Relaxed structures: Pm-3m ZrRu(100) on P4/nmm SnO(001)

5 cells of ZrRu(100) on 4 of SnO(001), with [02-1] along [100]; the film is strained by +4.4% and +4.4% in the plane and −1.4% along its normal. The learned potential PET-MAD placed the film on the substrate, for up to three pairs of terminations. DFT then relaxed up to 6 Å on each side of the interface, with the rest of the substrate held and the rest of the film rigid, and the same atoms of each slab alone.

The interface (40 O, 20 Ru, 40 Sn and 20 Zr atoms), relaxed in r2SCAN+rVV10:
120
Lattice="7.5945 0 0 0 7.5945 0 0 0 48" pbc="T T F"
Sn 3.792 1.901 6.701
Sn 7.59 1.901 6.701
Sn 3.792 5.698 6.701
Sn 7.59 5.698 6.701
O 3.792 0.004 7.863
O 7.589 0.004 7.863
O 1.893 1.902 7.863
O 5.69 1.902 7.863
O 3.792 3.801 7.863
O 7.589 3.801 7.863
O 1.893 5.699 7.863
O 5.69 5.699 7.863
Sn 1.894 0.003 9.015
Sn 5.692 0.003 9.015
Sn 1.894 3.801 9.015
Sn 5.692 3.801 9.015
Sn 0 1.899 11.607
Sn 3.797 1.899 11.607
Sn 0 5.696 11.607
Sn 3.797 5.696 11.607
O 0 0 12.758
O 3.797 0 12.758
O 1.899 1.899 12.758
O 5.696 1.899 12.758
O 0 3.797 12.758
O 3.797 3.797 12.758
O 1.899 5.696 12.758
O 5.696 5.696 12.758
Sn 1.899 0 13.91
Sn 5.696 0 13.91
Sn 1.899 3.797 13.91
Sn 5.696 3.797 13.91
Sn 0 1.899 16.377
Sn 3.797 1.899 16.377
Sn 0 5.696 16.377
Sn 3.797 5.696 16.377
O 0 0 17.529
O 3.797 0 17.529
O 1.899 1.899 17.529
O 5.696 1.899 17.529
O 0 3.797 17.529
O 3.797 3.797 17.529
O 1.899 5.696 17.529
O 5.696 5.696 17.529
Sn 1.899 0 18.681
Sn 5.696 0 18.681
Sn 1.899 3.797 18.681
Sn 5.696 3.797 18.681
Sn 0 1.899 21.148
Sn 3.797 1.899 21.148
Sn 0 5.696 21.148
Sn 3.797 5.696 21.148
O 0 0 22.3
O 3.797 0 22.3
O 1.899 1.899 22.3
O 5.696 1.899 22.3
O 0 3.797 22.3
O 3.797 3.797 22.3
O 1.899 5.696 22.3
O 5.696 5.696 22.3
Sn 1.899 0 23.452
Sn 5.696 0 23.452
Sn 1.899 3.797 23.452
Sn 5.696 3.797 23.452
Sn 3.849 1.843 25.989
Sn 7.546 1.856 25.985
Sn 3.852 5.739 25.977
Sn 7.559 5.745 25.974
O 1.895 1.88 27.084
O 3.816 3.788 27.076
O 7.589 3.807 27.08
O 1.912 5.711 27.075
O 7.586 0.001 27.171
O 5.701 1.894 27.189
O 5.705 5.701 27.16
O 3.811 7.588 27.183
Sn 1.902 3.799 28.106
Sn 5.698 3.803 28.264
Sn 1.908 7.592 28.264
Sn 5.723 7.576 28.533
Ru 3.496 0.719 30.421
Ru 6.457 2.261 30.425
Ru 5.042 5.343 30.429
Ru 0.416 6.898 30.435
Ru 1.951 3.806 30.614
Zr 5.749 0.01 31.739
Zr 1.169 1.518 31.694
Zr 4.241 3.02 31.693
Zr 7.256 4.59 31.693
Zr 2.738 6.096 31.692
Ru 3.469 0.768 33.455
Ru 6.509 2.29 33.456
Ru 1.954 3.807 33.493
Ru 4.989 5.324 33.457
Ru 0.434 6.843 33.459
Zr 5.749 0.008 34.929
Zr 1.197 1.533 34.915
Zr 4.225 3.052 34.915
Zr 7.273 4.561 34.915
Zr 2.706 6.08 34.915
Ru 3.47 0.768 36.577
Ru 6.508 2.287 36.577
Ru 1.952 3.806 36.577
Ru 4.989 5.325 36.577
Ru 0.433 6.844 36.577
Zr 5.752 0.013 38.128
Zr 1.196 1.532 38.128
Zr 4.233 3.051 38.128
Zr 7.271 4.57 38.128
Zr 2.714 6.089 38.128
Ru 3.468 0.765 39.847
Ru 6.505 2.284 39.847
Ru 1.949 3.803 39.847
Ru 4.987 5.322 39.847
Ru 0.43 6.84 39.847
Zr 5.745 0.013 41.222
Zr 1.188 1.531 41.222
Zr 4.226 3.05 41.222
Zr 7.264 4.569 41.222
Zr 2.707 6.088 41.222

The strained slab of Pm-3m ZrRu(100) alone (20 Ru and 20 Zr atoms), relaxed in r2SCAN+rVV10:
40
Lattice="7.5945 0 0 0 7.5945 0 0 0 24" pbc="T T F"
Ru 3.472 0.768 6.675
Ru 6.51 2.287 6.675
Ru 1.954 3.805 6.675
Ru 4.991 5.324 6.675
Ru 0.435 6.843 6.675
Zr 5.751 0.009 7.85
Zr 1.194 1.528 7.85
Zr 4.232 3.047 7.85
Zr 7.27 4.566 7.85
Zr 2.713 6.085 7.85
Ru 3.473 0.77 9.599
Ru 6.511 2.288 9.599
Ru 1.954 3.807 9.599
Ru 4.992 5.326 9.599
Ru 0.435 6.845 9.599
Zr 5.752 0.012 11.057
Zr 1.195 1.531 11.057
Zr 4.233 3.049 11.057
Zr 7.271 4.568 11.057
Zr 2.714 6.087 11.057
Ru 3.473 0.771 12.712
Ru 6.511 2.29 12.712
Ru 1.954 3.809 12.712
Ru 4.992 5.328 12.712
Ru 0.435 6.847 12.712
Zr 5.755 0.016 14.262
Zr 1.198 1.535 14.262
Zr 4.236 3.054 14.262
Zr 7.274 4.573 14.262
Zr 2.717 6.092 14.262
Ru 3.47 0.768 15.982
Ru 6.508 2.287 15.982
Ru 1.952 3.806 15.982
Ru 4.989 5.325 15.982
Ru 0.433 6.844 15.982
Zr 5.748 0.016 17.357
Zr 1.191 1.535 17.357
Zr 4.229 3.054 17.357
Zr 7.267 4.572 17.357
Zr 2.71 6.091 17.357

The interface (40 O, 20 Ru, 40 Sn and 20 Zr atoms), relaxed in r2SCAN+rVV10:
120
Lattice="7.5945 0 0 0 7.5945 0 0 0 50.4" pbc="T T F"
Sn 3.792 1.901 7.642
Sn 7.59 1.901 7.642
Sn 3.792 5.698 7.642
Sn 7.59 5.698 7.642
O 3.792 0.004 8.804
O 7.589 0.004 8.804
O 1.893 1.902 8.805
O 5.69 1.902 8.805
O 3.792 3.801 8.804
O 7.589 3.801 8.804
O 1.893 5.699 8.805
O 5.69 5.699 8.805
Sn 1.894 0.003 9.957
Sn 5.692 0.003 9.957
Sn 1.894 3.801 9.957
Sn 5.692 3.801 9.957
Sn 0 1.899 12.548
Sn 3.797 1.899 12.548
Sn 0 5.696 12.548
Sn 3.797 5.696 12.548
O 0 0 13.7
O 3.797 0 13.7
O 1.899 1.899 13.7
O 5.696 1.899 13.7
O 0 3.797 13.7
O 3.797 3.797 13.7
O 1.899 5.696 13.7
O 5.696 5.696 13.7
Sn 1.899 0 14.852
Sn 5.696 0 14.852
Sn 1.899 3.797 14.852
Sn 5.696 3.797 14.852
Sn 0 1.899 17.319
Sn 3.797 1.899 17.319
Sn 0 5.696 17.319
Sn 3.797 5.696 17.319
O 0 0 18.471
O 3.797 0 18.471
O 1.899 1.899 18.471
O 5.696 1.899 18.471
O 0 3.797 18.471
O 3.797 3.797 18.471
O 1.899 5.696 18.471
O 5.696 5.696 18.471
Sn 1.899 0 19.622
Sn 5.696 0 19.622
Sn 1.899 3.797 19.622
Sn 5.696 3.797 19.622
Sn 0 1.899 22.09
Sn 3.797 1.899 22.09
Sn 0 5.696 22.09
Sn 3.797 5.696 22.09
O 0 0 23.241
O 3.797 0 23.241
O 1.899 1.899 23.241
O 5.696 1.899 23.241
O 0 3.797 23.241
O 3.797 3.797 23.241
O 1.899 5.696 23.241
O 5.696 5.696 23.241
Sn 1.899 0 24.393
Sn 5.696 0 24.393
Sn 1.899 3.797 24.393
Sn 5.696 3.797 24.393
Sn 0.103 1.898 26.949
Sn 3.795 1.897 26.911
Sn 0.048 5.622 26.94
Sn 3.803 5.637 26.913
O 4.021 3.768 27.903
O 7.441 3.75 27.934
O 1.93 5.807 27.901
O 1.975 1.817 28.109
O 5.705 1.776 28.053
O 3.861 7.541 28.131
O 0.016 0 28.158
O 5.747 5.71 28.204
Sn 5.721 3.719 29.083
Sn 1.952 7.478 29.117
Sn 5.724 7.588 29.148
Sn 2.152 3.056 30.104
Zr 4.561 2.508 31.814
Zr 7.459 3.83 31.859
Zr 2.835 5.384 31.861
Zr 1.532 0.812 31.958
Zr 5.97 6.962 32.076
Ru 3.746 0.098 33.447
Ru 6.811 1.579 33.428
Ru 2.22 3.136 33.425
Ru 5.165 4.659 33.419
Ru 0.663 6.091 33.431
Zr 1.452 0.811 35.104
Zr 4.484 2.334 35.065
Zr 7.523 3.847 35.071
Zr 2.974 5.38 35.081
Zr 6.007 6.886 35.144
Ru 3.733 0.067 36.619
Ru 6.777 1.585 36.613
Ru 2.225 3.095 36.612
Ru 5.248 4.61 36.61
Ru 0.708 6.127 36.615
Zr 1.462 0.815 38.275
Zr 4.5 2.334 38.275
Zr 7.538 3.853 38.275
Zr 2.981 5.372 38.275
Zr 6.019 6.891 38.275
Ru 3.739 0.052 39.803
Ru 6.777 1.571 39.803
Ru 2.22 3.09 39.803
Ru 5.258 4.609 39.803
Ru 0.701 6.128 39.803
Zr 1.461 0.809 41.525
Zr 4.499 2.328 41.525
Zr 7.537 3.847 41.525
Zr 2.98 5.366 41.525
Zr 6.018 6.885 41.525
Ru 3.739 0.048 42.69
Ru 6.777 1.567 42.69
Ru 2.22 3.086 42.69
Ru 5.258 4.604 42.69
Ru 0.701 6.123 42.69

The strained slab of Pm-3m ZrRu(100) alone (20 Ru and 20 Zr atoms), relaxed in r2SCAN+rVV10:
40
Lattice="7.5945 0 0 0 7.5945 0 0 0 24" pbc="T T F"
Zr 1.522 0.754 6.688
Zr 4.564 2.276 6.688
Zr 0.008 3.796 6.689
Zr 3.042 5.313 6.689
Zr 6.075 6.83 6.688
Ru 3.795 0.017 8.049
Ru 6.83 1.54 8.049
Ru 2.277 3.056 8.05
Ru 5.316 4.579 8.049
Ru 0.76 6.096 8.049
Zr 1.518 0.779 9.774
Zr 4.555 2.298 9.774
Zr 7.593 3.817 9.775
Zr 3.037 5.335 9.775
Zr 6.074 6.855 9.774
Ru 3.796 0.018 11.276
Ru 6.834 1.537 11.276
Ru 2.277 3.056 11.277
Ru 5.315 4.575 11.277
Ru 0.759 6.094 11.276
Zr 1.521 0.774 12.943
Zr 4.559 2.293 12.943
Zr 0.003 3.812 12.943
Zr 3.04 5.331 12.943
Zr 6.078 6.85 12.943
Ru 3.799 0.011 14.471
Ru 6.836 1.53 14.471
Ru 2.28 3.049 14.471
Ru 5.317 4.568 14.471
Ru 0.761 6.087 14.471
Zr 1.521 0.768 16.193
Zr 4.559 2.287 16.193
Zr 0.002 3.806 16.193
Zr 3.04 5.325 16.193
Zr 6.077 6.844 16.193
Ru 3.799 0.007 17.359
Ru 6.836 1.526 17.359
Ru 2.28 3.044 17.359
Ru 5.317 4.563 17.359
Ru 0.761 6.082 17.359
